Relaxed structures: P63/mmc Nb2AlC(0001) on Fm-3m SrO(100)

5 cells of Nb2AlC(0001) on 3 of SrO(100), with [1-100] along [001]; the film is strained by −0.2% and −4.0% in the plane and +1.7% along its normal. The learned potential PET-MAD placed the film on the substrate, for up to three pairs of terminations. DFT then relaxed up to 6 Å on each side of the interface, with the rest of the substrate held and the rest of the film rigid, and the same atoms of each slab alone.

The interface (10 Al, 10 C, 20 Nb, 21 O and 21 Sr atoms), relaxed in r2SCAN+rVV10:
82
Lattice="3.6408 3.6408 0 -7.2816 3.6408 0 0 0 44.8" pbc="T T F"
Sr 0 0 7.202
Sr -3.641 3.641 7.202
Sr 0 3.641 7.202
O -1.821 1.816 7.272
O -5.462 5.457 7.272
O -1.821 5.457 7.272
O -0.001 0.001 9.753
Sr -1.82 1.822 9.752
Sr 1.821 1.822 9.752
O -3.642 3.642 9.753
O -0.001 3.642 9.753
Sr -1.82 5.463 9.752
Sr 0 0 12.333
O -1.82 1.82 12.333
O 1.82 1.82 12.333
Sr -3.641 3.641 12.333
Sr 0 3.641 12.333
O -1.82 5.461 12.333
O 0 0 14.908
Sr -1.82 1.82 14.908
Sr 1.82 1.82 14.908
O -3.641 3.641 14.908
O 0 3.641 14.908
Sr -1.82 5.461 14.908
Sr 0 0 17.482
O -1.82 1.82 17.482
O 1.82 1.82 17.482
Sr -3.641 3.641 17.482
Sr 0 3.641 17.482
O -1.82 5.461 17.482
Sr -1.817 1.822 19.981
Sr -5.452 5.459 20.05
Sr -1.821 5.468 20.048
O -0.038 0.047 20.067
O -3.593 3.601 20.066
O 0.004 3.643 20.06
O 1.77 1.887 22.432
O -1.75 5.409 22.427
Sr 0.003 3.642 22.669
Sr -3.718 3.728 22.723
Sr -3.548 7.201 22.723
O -1.805 1.817 23.369
Nb -1.84 1.798 25.35
Nb 1.117 2.502 25.819
Nb -1.116 4.746 25.819
Nb -4.015 3.996 25.953
Nb -3.269 6.892 25.957
C -3.494 2.282 27.031
C -0.612 3.014 26.954
C 2.293 3.777 27.016
C -5.701 4.494 27.136
C -2.771 5.204 27.133
Nb -0.14 1.362 28.331
Nb -2.263 3.488 28.324
Nb 0.629 4.254 28.269
Nb -5.196 2.783 28.391
Nb -4.491 5.716 28.39
Al -1.786 1.842 30.614
Al 1.126 2.57 30.614
Al -3.971 4.026 30.614
Al -1.058 4.754 30.614
Al -3.243 6.939 30.614
Nb -0.097 1.35 32.878
Nb -5.194 2.806 32.878
Nb -2.282 3.534 32.878
Nb 0.631 4.263 32.878
Nb -4.466 5.719 32.878
C -3.505 2.313 34.157
C -0.592 3.041 34.157
C 2.321 3.769 34.157
C -5.689 4.497 34.157
C -2.776 5.225 34.157
Nb -1.812 1.82 35.42
Nb 1.1 2.548 35.42
Nb -3.997 4.005 35.42
Nb -1.084 4.733 35.42
Nb -3.269 6.917 35.42
Al -0.118 1.331 37.675
Al -5.215 2.787 37.675
Al -2.302 3.515 37.675
Al 0.611 4.243 37.675
Al -4.487 5.7 37.675

The strained slab of P63/mmc Nb2AlC(0001) alone (10 Al, 10 C and 20 Nb atoms), relaxed in r2SCAN+rVV10:
40
Lattice="3.6408 3.6408 0 -7.2816 3.6408 0 0 0 25.6" pbc="T T F"
Nb -1.829 1.798 6.864
Nb 1.084 2.526 6.864
Nb -4.013 3.982 6.864
Nb -1.101 4.71 6.864
Nb -3.285 6.895 6.864
C -3.517 2.29 8.095
C -0.605 3.018 8.095
C 2.308 3.746 8.095
C -5.702 4.474 8.095
C -2.789 5.202 8.095
Nb -0.11 1.329 9.377
Nb -5.207 2.785 9.377
Nb -2.294 3.513 9.377
Nb 0.619 4.242 9.377
Nb -4.479 5.698 9.377
Al -1.786 1.837 11.653
Al 1.127 2.565 11.653
Al -3.971 4.022 11.653
Al -1.058 4.75 11.653
Al -3.242 6.934 11.653
Nb -0.097 1.346 13.916
Nb -5.194 2.802 13.916
Nb -2.281 3.53 13.916
Nb 0.631 4.258 13.916
Nb -4.466 5.715 13.916
C -3.504 2.308 15.196
C -0.591 3.037 15.196
C 2.321 3.765 15.196
C -5.689 4.493 15.196
C -2.776 5.221 15.196
Nb -1.812 1.816 16.459
Nb 1.101 2.544 16.459
Nb -3.997 4 16.459
Nb -1.084 4.728 16.459
Nb -3.268 6.913 16.459
Al -0.117 1.326 18.713
Al -5.214 2.783 18.713
Al -2.302 3.511 18.713
Al 0.611 4.239 18.713
Al -4.486 5.695 18.713

The interface (10 Al, 10 C, 20 Nb, 21 O and 21 Sr atoms), relaxed in r2SCAN+rVV10:
82
Lattice="3.6408 3.6408 0 -7.2816 3.6408 0 0 0 44.8" pbc="T T F"
Sr 0 0 7.224
Sr -3.641 3.641 7.224
Sr 0 3.641 7.224
O -1.821 1.816 7.294
O -5.462 5.457 7.294
O -1.821 5.457 7.294
O -0.001 0.001 9.775
Sr -1.82 1.822 9.774
Sr 1.821 1.822 9.774
O -3.642 3.642 9.775
O -0.001 3.642 9.775
Sr -1.82 5.463 9.774
Sr 0 0 12.355
O -1.82 1.82 12.355
O 1.82 1.82 12.355
Sr -3.641 3.641 12.355
Sr 0 3.641 12.355
O -1.82 5.461 12.355
O 0 0 14.93
Sr -1.82 1.82 14.93
Sr 1.82 1.82 14.93
O -3.641 3.641 14.93
O 0 3.641 14.93
Sr -1.82 5.461 14.93
Sr 0 0 17.504
O -1.82 1.82 17.504
O 1.82 1.82 17.504
Sr -3.641 3.641 17.504
Sr 0 3.641 17.504
O -1.82 5.461 17.504
Sr 1.83 1.831 20.008
O 0.012 0.013 20.122
Sr -1.806 1.823 20.07
O 0.057 3.601 20.08
O -3.683 3.698 20.081
Sr -1.819 5.476 20.071
O -1.783 1.813 22.437
O -1.834 5.497 22.439
Sr -3.565 3.59 22.699
Sr -0.05 3.718 22.699
Sr 0.022 0.027 22.847
O 1.895 1.91 23.508
Al -5.469 5.439 25.336
Al -1.103 1.409 25.825
Al -2.245 6.215 25.821
Al -3.194 3.405 25.923
Al -0.254 4.115 25.921
Nb 0.714 0.749 27.957
Nb 1.451 3.635 28.025
Nb -3.682 5.124 28.016
Nb -1.494 2.92 28.122
Nb -0.753 5.819 28.125
C 0.212 2.409 29.316
C 3.13 3.157 29.293
C -4.901 3.882 29.315
C -2.702 1.664 29.354
C -2.005 4.608 29.357
Nb -1.009 1.175 30.607
Nb 1.893 1.914 30.591
Nb -3.212 3.369 30.626
Nb -0.289 4.085 30.628
Nb -2.485 6.292 30.601
Al 0.652 0.682 32.87
Al -1.532 2.866 32.87
Al 1.38 3.594 32.87
Al -3.717 5.051 32.87
Al -0.804 5.779 32.87
Nb -1.036 1.177 35.132
Nb 1.877 1.905 35.132
Nb -3.22 3.362 35.132
Nb -0.308 4.09 35.132
Nb -2.492 6.274 35.132
C -2.727 1.67 36.449
C 0.185 2.398 36.449
C 3.098 3.126 36.449
C -4.912 3.854 36.449
C -1.999 4.582 36.449
Nb 0.682 0.708 37.636
Nb -1.502 2.892 37.636
Nb 1.41 3.62 37.636
Nb -3.687 5.077 37.636
Nb -0.774 5.805 37.636

The strained slab of P63/mmc Nb2AlC(0001) alone (10 Al, 10 C and 20 Nb atoms), relaxed in r2SCAN+rVV10:
40
Lattice="3.6408 3.6408 0 -7.2816 3.6408 0 0 0 25.6" pbc="T T F"
Al -0.945 1.266 6.886
Al 1.967 1.994 6.886
Al -3.13 3.451 6.886
Al -0.217 4.179 6.886
Al -2.402 6.363 6.886
Nb 0.742 0.776 9.125
Nb -4.355 2.232 9.125
Nb -1.442 2.96 9.125
Nb 1.47 3.688 9.125
Nb -3.627 5.145 9.125
C -2.673 1.728 10.406
C 0.24 2.456 10.406
C 3.152 3.184 10.406
C -4.857 3.912 10.406
C -1.945 4.64 10.406
Nb -0.984 1.223 11.688
Nb 1.928 1.951 11.688
Nb -3.169 3.408 11.688
Nb -0.256 4.136 11.688
Nb -2.441 6.32 11.688
Al 0.691 0.721 13.947
Al -1.493 2.906 13.947
Al 1.419 3.634 13.947
Al -3.678 5.09 13.947
Al -0.765 5.819 13.947
Nb -0.997 1.217 16.209
Nb 1.915 1.945 16.209
Nb -3.182 3.402 16.209
Nb -0.269 4.13 16.209
Nb -2.454 6.314 16.209
C -2.688 1.71 17.525
C 0.224 2.438 17.525
C 3.137 3.166 17.525
C -4.873 3.894 17.525
C -1.96 4.622 17.525
Nb 0.721 0.748 18.713
Nb -4.376 2.204 18.713
Nb -1.463 2.932 18.713
Nb 1.449 3.66 18.713
Nb -3.648 5.117 18.713
